Relaxed structures: P63/mmc Re(10-10) on F-43m AgI(111)A

6 cells of Re(10-10) on 4 of AgI(111)A, with [1-21-1] along [10-1]; the film is strained by +3.5% and −3.4% in the plane and +0.3% along its normal. The learned potential PET-MAD placed the film on the substrate, for up to three pairs of terminations. DFT then relaxed up to 6 Å on each side of the interface, with the rest of the substrate held and the rest of the film rigid, and the same atoms of each slab alone.

The interface (24 Ag, 24 I and 60 Re atoms), relaxed in r2SCAN+rVV10:
108
Lattice="9.2098 0 0 4.6049 7.9759 0 0 0 44.8" pbc="T T F"
I 11.383 3.892 6.757
I 13.709 7.862 7.017
I 6.787 3.89 7.051
I 9.047 7.866 7.054
Ag 6.771 1.188 7.94
Ag 2.144 1.376 7.914
Ag 4.365 5.138 7.884
Ag 9.189 5.138 7.907
Ag 6.775 6.548 8.575
I 2.302 1.329 10.777
I 6.907 1.329 10.777
I 4.605 5.317 10.777
I 9.21 5.317 10.777
Ag 4.605 2.659 11.717
Ag 9.21 2.659 11.717
Ag 6.907 6.647 11.717
Ag 11.512 6.647 11.717
I 4.605 2.659 14.537
I 9.21 2.659 14.537
I 6.907 6.647 14.537
I 11.512 6.647 14.537
Ag 0 0 15.477
Ag 4.605 0 15.477
Ag 2.302 3.988 15.477
Ag 6.907 3.988 15.477
I 0 0 18.297
I 4.605 0 18.297
I 2.302 3.988 18.297
I 6.907 3.988 18.297
Ag 2.302 1.329 19.237
Ag 6.907 1.329 19.237
Ag 4.605 5.317 19.237
Ag 9.21 5.317 19.237
I 2.423 1.347 22.007
I 9.388 5.143 22.044
I 4.554 5.511 22.022
I 6.557 1.201 22.111
Ag 9.01 2.342 22.058
Ag 7.014 6.575 22.841
Ag 4.549 2.892 23.552
Ag 11.598 4.717 23.866
I 6.81 4.247 25.137
I 8.819 7.473 25.129
I 9.907 1.726 25.39
I 12.789 6.784 25.8
Ag 5.545 1.818 26.13
Ag 3.097 3.209 26.079
Ag 9.781 4.645 26.1
Re 1.908 1.164 27.906
Re 8.838 2.532 27.9
Re 6.526 3.831 27.9
Re 4.219 5.089 27.889
Re 11.049 6.415 27.908
Re 8.819 7.85 27.894
Re 13.394 7.782 28.64
Re 6.525 1.196 28.702
Re 4.184 2.489 28.677
Re 11.109 3.852 28.674
Re 8.799 5.163 28.706
Re 6.523 6.514 28.674
Re 9.944 1.803 30.143
Re 7.639 3.139 30.239
Re 5.364 4.493 30.232
Re 12.269 5.813 30.154
Re 9.971 7.176 30.213
Re 3.062 0.503 30.255
Re 5.359 1.833 31.034
Re 3.055 3.162 31.049
Re 9.954 4.48 31.026
Re 7.647 5.825 31.043
Re 5.352 7.149 31.012
Re 7.672 0.5 31.053
Re 1.89 1.169 32.611
Re 8.819 2.501 32.61
Re 6.506 3.825 32.64
Re 4.197 5.162 32.61
Re 11.102 6.466 32.607
Re 8.805 7.811 32.632
Re 6.506 1.165 33.435
Re 4.204 2.495 33.435
Re 11.111 3.824 33.435
Re 8.809 5.153 33.435
Re 6.506 6.483 33.435
Re 13.413 7.812 33.435
Re 3.05 0.499 35.038
Re 9.958 1.828 35.038
Re 7.655 3.158 35.038
Re 5.353 4.487 35.038
Re 12.26 5.816 35.038
Re 9.958 7.145 35.038
Re 7.655 0.5 35.84
Re 5.353 1.83 35.84
Re 3.05 3.159 35.84
Re 9.957 4.488 35.84
Re 7.655 5.818 35.84
Re 5.353 7.147 35.84
Re 1.897 1.169 37.435
Re 8.805 2.499 37.435
Re 6.502 3.828 37.435
Re 4.2 5.157 37.435
Re 11.107 6.487 37.435
Re 8.805 7.816 37.435
Re 6.507 1.165 38.085
Re 4.204 2.494 38.085
Re 11.112 3.824 38.085
Re 8.809 5.153 38.085
Re 6.507 6.482 38.085
Re 13.414 7.812 38.085

The slab of F-43m AgI(111)A alone (24 Ag and 24 I atoms), relaxed in r2SCAN+rVV10:
48
Lattice="9.2098 0 0 4.6049 7.9759 0 0 0 33.6" pbc="T T F"
I 11.383 3.892 7.277
I 13.709 7.862 7.536
I 6.787 3.89 7.57
I 9.047 7.866 7.573
Ag 2.144 1.376 8.433
Ag 4.365 5.138 8.403
Ag 9.189 5.138 8.426
Ag 6.771 1.188 8.459
Ag 6.775 6.548 9.094
I 2.302 1.329 11.296
I 6.907 1.329 11.296
I 4.605 5.317 11.296
I 9.21 5.317 11.296
Ag 4.605 2.659 12.236
Ag 9.21 2.659 12.236
Ag 6.907 6.647 12.236
Ag 11.512 6.647 12.236
I 4.605 2.659 15.056
I 9.21 2.659 15.056
I 6.907 6.647 15.056
I 11.512 6.647 15.056
Ag 0 0 15.996
Ag 4.605 0 15.996
Ag 2.302 3.988 15.996
Ag 6.907 3.988 15.996
I 0 0 18.816
I 4.605 0 18.816
I 2.302 3.988 18.816
I 6.907 3.988 18.816
Ag 2.302 1.329 19.756
Ag 6.907 1.329 19.756
Ag 4.605 5.317 19.756
Ag 9.21 5.317 19.756
I 2.337 1.443 22.574
I 6.852 1.438 22.576
I 9.191 5.354 22.591
I 4.596 5.459 22.567
Ag 9.202 2.76 23.702
Ag 4.589 2.933 23.747
Ag 6.915 6.845 23.682
Ag 11.464 6.821 23.661
Ag 9.195 6.97 25.61
Ag 2.163 3.247 25.719
Ag 7.009 3.226 25.671
I 9.197 1.601 26.275
I 4.584 1.784 26.323
I 6.717 5.894 26.31
I 11.686 5.919 26.312

The strained slab of P63/mmc Re(10-10) alone (60 Re atoms), relaxed in r2SCAN+rVV10:
60
Lattice="9.2098 0 0 4.6049 7.9759 0 0 0 24" pbc="T T F"
Re 1.899 1.163 6.919
Re 8.807 2.492 6.919
Re 6.504 3.821 6.919
Re 4.202 5.15 6.919
Re 11.109 6.48 6.919
Re 8.807 7.809 6.919
Re 6.503 1.163 7.597
Re 4.201 2.493 7.597
Re 11.108 3.822 7.597
Re 8.806 5.151 7.597
Re 6.503 6.481 7.597
Re 13.41 7.81 7.597
Re 3.049 0.498 9.165
Re 9.957 1.827 9.165
Re 7.654 3.157 9.165
Re 5.352 4.486 9.165
Re 12.259 5.815 9.165
Re 9.957 7.145 9.165
Re 7.654 0.499 9.993
Re 5.352 1.828 9.993
Re 3.049 3.157 9.993
Re 9.957 4.487 9.993
Re 7.654 5.816 9.993
Re 5.352 7.145 9.993
Re 1.898 1.164 11.585
Re 8.805 2.493 11.585
Re 6.503 3.822 11.585
Re 4.2 5.152 11.585
Re 11.108 6.481 11.585
Re 8.805 7.81 11.585
Re 6.504 1.164 12.394
Re 4.201 2.493 12.394
Re 11.109 3.822 12.394
Re 8.806 5.152 12.394
Re 6.504 6.481 12.394
Re 13.411 7.81 12.394
Re 3.048 0.497 13.998
Re 9.956 1.826 13.998
Re 7.653 3.156 13.998
Re 5.351 4.485 13.998
Re 12.258 5.814 13.998
Re 9.956 7.144 13.998
Re 7.653 0.498 14.799
Re 5.351 1.828 14.799
Re 3.048 3.157 14.799
Re 9.955 4.487 14.799
Re 7.653 5.816 14.799
Re 5.351 7.145 14.799
Re 1.895 1.168 16.394
Re 8.802 2.497 16.394
Re 6.5 3.826 16.394
Re 4.197 5.156 16.394
Re 11.105 6.485 16.394
Re 8.802 7.814 16.394
Re 6.505 1.163 17.044
Re 4.202 2.492 17.044
Re 11.109 3.822 17.044
Re 8.807 5.151 17.044
Re 6.505 6.481 17.044
Re 13.412 7.81 17.044

The interface (24 Ag, 24 I and 60 Re atoms), relaxed in r2SCAN+rVV10:
108
Lattice="9.2098 0 0 4.6049 7.9759 0 0 0 48" pbc="T T F"
I 7.023 4.058 7.422
I 11.397 4.057 7.412
I 9.209 7.851 7.414
Ag 3.115 1.804 8.692
Ag 6.092 1.802 8.699
Ag 4.603 4.389 8.685
Ag 9.213 5.324 8.707
I 2.295 1.325 11.354
I 6.914 1.326 11.356
I 4.605 5.326 11.353
I 9.209 5.318 11.479
Ag 4.605 2.659 12.337
Ag 9.21 2.659 12.337
Ag 6.907 6.647 12.337
Ag 11.512 6.647 12.337
I 4.605 2.659 15.157
I 9.21 2.659 15.157
I 6.907 6.647 15.157
I 11.512 6.647 15.157
Ag 0 0 16.097
Ag 4.605 0 16.097
Ag 2.302 3.988 16.097
Ag 6.907 3.988 16.097
I 0 0 18.917
I 4.605 0 18.917
I 2.302 3.988 18.917
I 6.907 3.988 18.917
Ag 2.302 1.329 19.857
Ag 6.907 1.329 19.857
Ag 4.605 5.317 19.857
Ag 9.21 5.317 19.857
I 2.302 1.329 22.677
I 6.907 1.329 22.677
I 4.605 5.317 22.677
I 9.21 5.317 22.677
Ag 6.822 6.583 23.663
Ag 9.102 2.671 23.806
Ag 11.416 6.605 23.783
Ag 4.58 2.631 23.877
Ag 0.923 0.537 25.456
Ag 5.489 0.506 25.807
I 7.891 6.856 26.197
I 9.711 3.294 26.447
I 12.436 6.964 26.377
I 5.324 3.19 26.588
Ag 3.676 4.822 28.503
I 1.278 0.522 28.631
Ag 7.571 3.314 28.628
Re 4.026 2.684 30.434
Re 10.938 4.009 30.431
Re 6.303 6.53 30.434
Re 13.14 7.876 30.415
Re 6.299 1.313 30.489
Re 8.642 5.312 30.487
Re 1.729 1.337 31.18
Re 8.601 2.653 31.181
Re 6.309 3.959 31.155
Re 4.012 5.302 31.203
Re 10.908 6.622 31.163
Re 8.651 7.953 31.178
Re 7.49 0.668 32.733
Re 5.155 1.959 32.748
Re 2.843 3.267 32.688
Re 9.746 4.585 32.749
Re 5.181 7.31 32.672
Re 7.475 5.978 32.751
Re 7.465 3.308 33.532
Re 9.768 7.275 33.539
Re 2.85 0.633 33.556
Re 9.771 1.958 33.571
Re 5.168 4.652 33.566
Re 12.075 5.969 33.558
Re 6.304 1.293 35.142
Re 4.015 2.651 35.139
Re 10.929 3.975 35.138
Re 8.62 5.296 35.145
Re 6.302 6.611 35.142
Re 13.211 7.931 35.138
Re 1.71 1.303 35.952
Re 8.617 2.632 35.952
Re 6.314 3.961 35.952
Re 4.012 5.291 35.952
Re 10.919 6.62 35.952
Re 8.617 7.949 35.952
Re 7.464 0.636 37.555
Re 5.161 1.966 37.555
Re 2.859 3.295 37.555
Re 9.766 4.624 37.555
Re 7.464 5.954 37.555
Re 5.161 7.283 37.555
Re 2.859 0.638 38.357
Re 9.766 1.967 38.357
Re 7.464 3.296 38.357
Re 5.161 4.626 38.357
Re 12.069 5.955 38.357
Re 9.766 7.284 38.357
Re 6.311 1.307 39.952
Re 4.008 2.636 39.952
Re 10.916 3.965 39.952
Re 8.613 5.295 39.952
Re 6.311 6.624 39.952
Re 13.218 7.953 39.952
Re 1.71 1.302 40.602
Re 8.618 2.632 40.602
Re 6.315 3.961 40.602
Re 4.013 5.29 40.602
Re 10.92 6.62 40.602
Re 8.618 7.949 40.602

The slab of F-43m AgI(111)A alone (24 Ag and 24 I atoms), relaxed in r2SCAN+rVV10:
48
Lattice="9.2098 0 0 4.6049 7.9759 0 0 0 35.84" pbc="T T F"
I 7.023 4.058 6.679
I 11.397 4.057 6.669
I 9.209 7.851 6.672
Ag 3.115 1.804 7.95
Ag 4.603 4.389 7.942
Ag 6.092 1.802 7.956
Ag 9.213 5.324 7.964
I 2.295 1.325 10.611
I 6.914 1.326 10.613
I 4.605 5.326 10.61
I 9.209 5.318 10.736
Ag 4.605 2.659 11.595
Ag 9.21 2.659 11.595
Ag 6.907 6.647 11.595
Ag 11.512 6.647 11.595
I 4.605 2.659 14.415
I 9.21 2.659 14.415
I 6.907 6.647 14.415
I 11.512 6.647 14.415
Ag 0 0 15.355
Ag 4.605 0 15.355
Ag 2.302 3.988 15.355
Ag 6.907 3.988 15.355
I 0 0 18.174
I 4.605 0 18.174
I 2.302 3.988 18.174
I 6.907 3.988 18.174
Ag 2.302 1.329 19.114
Ag 6.907 1.329 19.114
Ag 4.605 5.317 19.114
Ag 9.21 5.317 19.114
I 2.302 1.329 21.934
I 6.907 1.329 21.934
I 4.605 5.317 21.934
I 9.21 5.317 21.934
Ag 9.148 2.603 22.99
Ag 11.345 6.685 23.047
Ag 4.584 2.513 23.066
Ag 6.854 6.622 23.052
Ag 3.02 4.385 24.543
Ag 5.377 0.469 25.252
I 9.918 3.289 25.563
I 12.432 7.056 25.608
I 5.508 3.268 25.687
I 7.649 7.027 25.707
Ag 1.161 0.719 26.833
Ag 7.483 1.823 27.005
I 8.939 1.084 29.149
